Relaxed crystal structures

HoCoGa5 (P4/mmm), relaxed in r2SCAN:
{"group": "P4/mmm", "cell": {"a": 4.17, "c": 6.735}, "sites": [["Ho", "1a", 0, 0, 0], ["Co", "1b", 0, 0, 0.5], ["Ga", "1c", 0.5, 0.5, 0], ["Ga", "4i", 0, 0.5, 0.3109]]}

Ti2Co2Ga10H (I4mm), relaxed in r2SCAN:
{"group": "I4mm", "cell": {"a": 5.689, "c": 13.096}, "sites": [["Ti", "4b", 0, 0.5, 0], ["Co", "4b", 0, 0.5, 0.2491], ["Ga", "2a", 0, 0, 0.9919], ["Ga", "2a", 0, 0, 0.4976], ["Ga", "8c", 0.2415, 0.2415, 0.1487], ["Ga", "8c", 0.2501, 0.2501, 0.3484], ["H", "2a", 0, 0, 0.168]]}

TiCoGa4Si (P4/mmm), relaxed in r2SCAN:
{"group": "P4/mmm", "cell": {"a": 4.039, "c": 6.319}, "sites": [["Ti", "1a", 0, 0, 0], ["Co", "1b", 0, 0, 0.5], ["Si", "1c", 0.5, 0.5, 0], ["Ga", "4i", 0, 0.5, 0.2946]]}

TiCoGa4Ge (P4/mmm), relaxed in r2SCAN:
{"group": "P4/mmm", "cell": {"a": 4.08, "c": 6.384}, "sites": [["Ti", "1a", 0, 0, 0], ["Co", "1b", 0, 0, 0.5], ["Ge", "1c", 0.5, 0.5, 0], ["Ga", "4i", 0, 0.5, 0.2982]]}

TiCoGa4Al (P4/mmm), relaxed in r2SCAN:
{"group": "P4/mmm", "cell": {"a": 4.033, "c": 6.417}, "sites": [["Ti", "1a", 0, 0, 0], ["Co", "1b", 0, 0, 0.5], ["Al", "1c", 0.5, 0.5, 0], ["Ga", "4i", 0, 0.5, 0.2964]]}

TiCoGa5 (P4/mmm), relaxed in BEEF-vdW:
{"group": "P4/mmm", "cell": {"a": 4.108, "c": 6.529}, "sites": [["Ti", "1a", 0, 0, 0], ["Co", "1b", 0, 0, 0.5], ["Ga", "1c", 0.5, 0.5, 0], ["Ga", "4i", 0, 0.5, 0.2961]]}

NbCoGa5 (P4/mmm), relaxed in BEEF-vdW:
{"group": "P4/mmm", "cell": {"a": 4.156, "c": 6.47}, "sites": [["Nb", "1a", 0, 0, 0], ["Co", "1b", 0, 0, 0.5], ["Ga", "1c", 0.5, 0.5, 0], ["Ga", "4i", 0, 0.5, 0.2973]]}

TiCoGa5 (I4/mmm), relaxed in r2SCAN:
{"group": "I4/mmm", "cell": {"a": 3.941, "c": 27.189}, "sites": [["Ti", "4e", 0, 0, 0.1685], ["Co", "4e", 0, 0, 0.0498], ["Ga", "4c", 0, 0.5, 0], ["Ga", "8g", 0, 0.5, 0.0987], ["Ga", "4e", 0, 0, 0.3275], ["Ga", "4d", 0, 0.5, 0.25]]}

TiCoGa5 (P4/mbm), relaxed in r2SCAN:
{"group": "P4/mbm", "cell": {"a": 8.783, "c": 5.546}, "sites": [["Ti", "4g", 0.1783, 0.6783, 0], ["Co", "4h", 0.1774, 0.6774, 0.5], ["Ga", "4f", 0, 0.5, 0.2606], ["Ga", "16l", 0.0622, 0.2032, 0.2528]]}
